Relaxed structures from a DFT study of Si on C's site next to interstitial H in C (Fd-3m)

They can include metastable forms, forms that only their symmetry keeps from distorting, and reference structures, such as a clean host or a free molecule. Many lattices were held, and may come from another functional. Learned potentials proposed many of the starting structures, and made any amorphous part.

A supercell with the defect (95 C, 1 H and 1 Si atoms, charge -1), relaxed in r2SCAN:
97
Lattice="-7.1196 3.5598 3.5598 -7.1196 -5.3397 1.7799 0 1.7799 8.8994" pbc="T T T"
C -4.004 -2.224 1.331
C -2.228 -0.441 1.335
C -6.679 -4.892 2.227
C -4.898 -3.119 2.213
C -3.116 -1.337 2.217
C -1.344 0.442 2.226
C -4.888 0.453 2.218
C -7.572 -4.003 3.111
C -5.804 -2.218 3.093
C -7.549 -0.437 3.124
C -4.011 -0.431 3.099
C -5.776 1.337 3.115
C -2.224 1.334 3.112
C -4.974 -1.261 3.929
C -10.237 -3.122 3.998
C -6.69 -3.119 4.003
C -8.452 -1.335 4.001
C -6.674 0.461 4.01
C -3.113 0.453 4.006
C -8.457 2.235 4.012
C -4.894 2.224 4.003
C -11.118 -2.24 4.879
C -7.565 -2.224 4.892
C -9.335 -0.45 4.881
C -5.794 -0.425 4.888
C -2.19 -0.396 4.914
C -7.552 1.341 4.88
C -4 1.338 4.894
C -5.784 3.114 4.894
C -8.454 -3.12 5.782
C -10.236 -1.368 5.751
C -6.678 -1.335 5.784
C -8.427 0.446 5.754
C -4.891 0.456 5.79
C -1.309 0.475 5.788
C -6.678 2.224 5.784
C -3.114 2.224 5.784
C -3.007 -1.162 5.898
C -11.108 -0.484 6.618
C -9.315 1.311 6.623
C -7.556 -3.997 6.683
C -9.336 -2.238 6.664
C -5.828 -2.238 6.71
C -7.552 -0.45 6.664
C -3.983 -0.388 6.712
C -5.783 1.336 6.674
C -2.218 1.348 6.684
C -7.579 3.098 6.677
C -10.133 0.329 7.39
C -6.691 -3.111 7.598
C -8.426 -1.368 7.553
C -12.019 -1.343 7.562
C -4.894 -1.331 7.572
C -6.672 0.442 7.559
C -3.118 0.48 7.6
C -8.459 2.215 7.563
C -4.901 2.224 7.568
C -6.706 3.975 7.563
C -9.318 -0.477 8.415
C -11.126 -2.233 8.452
C -7.563 -2.238 8.466
C -12.956 -0.481 8.468
C -5.783 -0.445 8.455
Si -11.068 1.279 8.51
C -7.558 1.331 8.451
C -0.445 1.339 8.46
C -4.003 1.351 8.472
C -5.791 3.105 8.46
C -10.245 -1.357 9.337
C -6.679 -1.337 9.345
C -8.44 0.449 9.333
C -4.898 0.447 9.347
H -10.264 0.479 9.311
C -6.676 2.222 9.345
C -8.46 -3.109 9.356
C -3.123 2.233 9.355
C -12.187 0.336 9.452
C -9.353 -2.226 10.235
C -5.786 -2.225 10.232
C -7.568 -0.44 10.223
C -5.784 1.334 10.233
C -7.549 3.124 10.243
C -4.008 3.11 10.239
C -11.158 -0.471 10.259
C -9.312 1.373 10.265
C -8.466 -1.33 11.118
C -6.689 0.441 11.111
C -10.242 0.453 11.145
C -6.671 4.011 11.133
C -12.027 -1.363 11.151
C -8.423 2.24 11.158
C -12.903 -0.448 12.025
C -9.346 -0.441 12.013
C -11.121 1.338 12.022
C -9.335 3.128 12.028
C -12.015 0.443 12.905
C -10.232 2.229 12.906

A supercell with the defect (95 C, 1 H and 1 Si atoms, charge -1), relaxed in HSE06:
97
Lattice="-7.1196 3.5598 3.5598 -7.1196 -5.3397 1.7799 0 1.7799 8.8994" pbc="T T T"
C -4.004 -2.224 1.331
C -2.228 -0.441 1.335
C -6.679 -4.892 2.227
C -4.897 -3.119 2.214
C -3.116 -1.337 2.217
C -1.343 0.442 2.225
C -4.888 0.453 2.217
C -7.572 -4.003 3.111
C -5.804 -2.218 3.093
C -7.549 -0.438 3.124
C -4.01 -0.43 3.098
C -5.777 1.337 3.115
C -2.224 1.334 3.112
C -4.975 -1.259 3.927
C -10.237 -3.122 3.997
C -6.689 -3.119 4.003
C -8.451 -1.335 4.001
C -6.673 0.461 4.01
C -3.113 0.452 4.006
C -8.456 2.235 4.012
C -4.893 2.224 4.003
C -11.119 -2.241 4.878
C -7.565 -2.224 4.892
C -9.335 -0.45 4.882
C -5.795 -0.424 4.889
C -2.189 -0.395 4.913
C -7.552 1.342 4.88
C -4 1.338 4.894
C -5.784 3.114 4.894
C -8.454 -3.12 5.782
C -10.236 -1.368 5.751
C -6.677 -1.335 5.784
C -8.426 0.446 5.754
C -4.891 0.456 5.79
C -1.309 0.475 5.788
C -6.677 2.224 5.784
C -3.114 2.224 5.784
C -3.004 -1.16 5.901
C -11.109 -0.485 6.617
C -9.314 1.312 6.622
C -7.555 -3.996 6.683
C -9.337 -2.237 6.664
C -5.828 -2.237 6.711
C -7.553 -0.45 6.664
C -3.984 -0.388 6.714
C -5.784 1.336 6.674
C -2.219 1.348 6.684
C -7.58 3.098 6.676
C -10.13 0.326 7.387
C -6.691 -3.111 7.598
C -8.426 -1.368 7.553
C -12.019 -1.343 7.561
C -4.894 -1.331 7.572
C -6.672 0.442 7.56
C -3.117 0.48 7.6
C -8.459 2.215 7.563
C -4.901 2.224 7.568
C -6.706 3.975 7.563
C -9.317 -0.478 8.414
C -11.127 -2.233 8.452
C -7.563 -2.238 8.467
C -12.957 -0.482 8.467
C -5.783 -0.444 8.455
Si -11.067 1.278 8.511
C -7.558 1.332 8.451
C -0.445 1.339 8.459
C -4.004 1.352 8.472
C -5.792 3.105 8.46
C -10.245 -1.356 9.337
C -6.678 -1.337 9.345
C -8.441 0.449 9.333
C -4.898 0.447 9.347
H -10.264 0.479 9.312
C -6.676 2.222 9.345
C -8.46 -3.109 9.356
C -3.123 2.233 9.354
C -12.189 0.333 9.455
C -9.353 -2.226 10.236
C -5.786 -2.225 10.232
C -7.569 -0.441 10.223
C -5.785 1.334 10.233
C -7.55 3.124 10.243
C -4.008 3.11 10.239
C -11.159 -0.472 10.26
C -9.311 1.374 10.266
C -8.465 -1.33 11.118
C -6.689 0.441 11.111
C -10.242 0.453 11.144
C -6.67 4.011 11.133
C -12.027 -1.363 11.151
C -8.423 2.24 11.158
C -12.904 -0.448 12.025
C -9.346 -0.441 12.014
C -11.122 1.339 12.022
C -9.336 3.128 12.028
C -12.015 0.443 12.905
C -10.232 2.229 12.906

A supercell with the defect (95 C, 1 H and 1 Si atoms, charge -1), relaxed in PBEsol:
97
Lattice="-7.1196 3.5598 3.5598 -7.1196 -5.3397 1.7799 0 1.7799 8.8994" pbc="T T T"
C -4.004 -2.224 1.331
C -2.228 -0.44 1.335
C -6.679 -4.892 2.227
C -4.898 -3.119 2.214
C -3.116 -1.337 2.217
C -1.343 0.442 2.225
C -4.889 0.454 2.216
C -7.572 -4.003 3.111
C -5.805 -2.219 3.092
C -7.549 -0.437 3.124
C -4.01 -0.429 3.097
C -5.777 1.338 3.115
C -2.223 1.334 3.112
C -4.981 -1.254 3.922
C -10.237 -3.123 3.997
C -6.689 -3.119 4.002
C -8.451 -1.335 4.001
C -6.675 0.463 4.009
C -3.113 0.452 4.006
C -8.457 2.235 4.013
C -4.894 2.224 4.003
C -11.119 -2.241 4.878
C -7.564 -2.225 4.892
C -9.335 -0.45 4.882
C -5.796 -0.423 4.889
C -2.189 -0.396 4.912
C -7.552 1.343 4.88
C -4 1.337 4.894
C -5.784 3.113 4.893
C -8.454 -3.12 5.782
C -10.235 -1.369 5.751
C -6.677 -1.335 5.784
C -8.426 0.446 5.754
C -4.891 0.455 5.79
C -1.309 0.475 5.788
C -6.678 2.224 5.784
C -3.114 2.224 5.784
C -3.003 -1.16 5.903
C -11.11 -0.485 6.618
C -9.315 1.312 6.623
C -7.555 -3.996 6.683
C -9.336 -2.238 6.664
C -5.827 -2.236 6.711
C -7.553 -0.45 6.664
C -3.984 -0.389 6.714
C -5.784 1.336 6.674
C -2.219 1.348 6.684
C -7.579 3.098 6.676
C -10.129 0.324 7.388
C -6.69 -3.112 7.599
C -8.425 -1.369 7.552
C -12.019 -1.343 7.561
C -4.894 -1.331 7.572
C -6.673 0.442 7.56
C -3.117 0.48 7.6
C -8.459 2.215 7.563
C -4.901 2.224 7.568
C -6.706 3.975 7.563
C -9.319 -0.477 8.417
C -11.127 -2.233 8.452
C -7.563 -2.238 8.467
C -12.956 -0.482 8.466
C -5.783 -0.444 8.455
Si -11.074 1.285 8.504
C -7.558 1.331 8.451
C -0.445 1.339 8.46
C -4.004 1.352 8.472
C -5.792 3.106 8.46
C -10.245 -1.357 9.337
C -6.679 -1.337 9.345
C -8.441 0.448 9.333
C -4.898 0.447 9.347
H -10.257 0.472 9.319
C -6.677 2.222 9.345
C -8.46 -3.109 9.356
C -3.123 2.233 9.355
C -12.188 0.332 9.456
C -9.353 -2.226 10.236
C -5.786 -2.225 10.232
C -7.569 -0.441 10.222
C -5.785 1.334 10.233
C -7.549 3.124 10.243
C -4.008 3.11 10.239
C -11.155 -0.471 10.259
C -9.312 1.37 10.264
C -8.465 -1.331 11.119
C -6.691 0.441 11.109
C -10.242 0.453 11.145
C -6.671 4.011 11.133
C -12.028 -1.363 11.151
C -8.422 2.242 11.159
C -12.903 -0.448 12.025
C -9.346 -0.442 12.014
C -11.121 1.339 12.022
C -9.336 3.128 12.028
C -12.015 0.443 12.905
C -10.232 2.229 12.906

A supercell with the defect (95 C, 1 H and 1 Si atoms, charge -1), relaxed in RPBE:
97
Lattice="-7.1196 3.5598 3.5598 -7.1196 -5.3397 1.7799 0 1.7799 8.8994" pbc="T T T"
C -4.004 -2.224 1.331
C -2.228 -0.44 1.335
C -6.679 -4.892 2.227
C -4.898 -3.119 2.214
C -3.116 -1.337 2.217
C -1.343 0.442 2.225
C -4.889 0.453 2.217
C -7.572 -4.003 3.111
C -5.804 -2.219 3.093
C -7.549 -0.438 3.124
C -4.01 -0.43 3.098
C -5.777 1.337 3.115
C -2.224 1.334 3.112
C -4.978 -1.257 3.925
C -10.237 -3.122 3.997
C -6.689 -3.119 4.002
C -8.451 -1.335 4.001
C -6.674 0.462 4.009
C -3.113 0.452 4.006
C -8.457 2.235 4.012
C -4.894 2.224 4.003
C -11.119 -2.241 4.879
C -7.564 -2.225 4.892
C -9.335 -0.45 4.882
C -5.795 -0.424 4.889
C -2.19 -0.396 4.912
C -7.552 1.342 4.88
C -4 1.338 4.894
C -5.784 3.114 4.893
C -8.454 -3.12 5.782
C -10.235 -1.368 5.751
C -6.677 -1.335 5.784
C -8.426 0.446 5.754
C -4.891 0.455 5.79
C -1.309 0.475 5.788
C -6.677 2.224 5.784
C -3.114 2.224 5.784
C -3.005 -1.161 5.901
C -11.11 -0.485 6.618
C -9.315 1.313 6.623
C -7.555 -3.997 6.683
C -9.336 -2.238 6.664
C -5.827 -2.236 6.71
C -7.553 -0.45 6.664
C -3.984 -0.389 6.713
C -5.784 1.336 6.674
C -2.219 1.348 6.684
C -7.579 3.098 6.676
C -10.13 0.326 7.389
C -6.69 -3.112 7.598
C -8.426 -1.368 7.552
C -12.019 -1.343 7.561
C -4.894 -1.331 7.572
C -6.673 0.442 7.56
C -3.117 0.48 7.6
C -8.46 2.215 7.563
C -4.901 2.225 7.568
C -6.706 3.975 7.563
C -9.319 -0.477 8.417
C -11.127 -2.233 8.452
C -7.563 -2.238 8.467
C -12.956 -0.482 8.466
C -5.783 -0.444 8.455
Si -11.071 1.282 8.507
C -7.558 1.331 8.451
C -0.445 1.339 8.46
C -4.004 1.352 8.472
C -5.792 3.105 8.46
C -10.245 -1.356 9.337
C -6.679 -1.337 9.345
C -8.441 0.449 9.333
C -4.898 0.447 9.347
H -10.26 0.475 9.316
C -6.677 2.222 9.345
C -8.46 -3.109 9.356
C -3.123 2.233 9.355
C -12.188 0.333 9.454
C -9.353 -2.226 10.236
C -5.786 -2.225 10.232
C -7.568 -0.441 10.223
C -5.785 1.334 10.233
C -7.55 3.124 10.243
C -4.008 3.11 10.239
C -11.156 -0.471 10.259
C -9.312 1.371 10.264
C -8.465 -1.331 11.118
C -6.69 0.441 11.11
C -10.242 0.453 11.144
C -6.671 4.011 11.133
C -12.028 -1.363 11.151
C -8.423 2.241 11.158
C -12.903 -0.448 12.025
C -9.346 -0.442 12.014
C -11.122 1.339 12.022
C -9.336 3.128 12.028
C -12.015 0.443 12.905
C -10.232 2.229 12.906
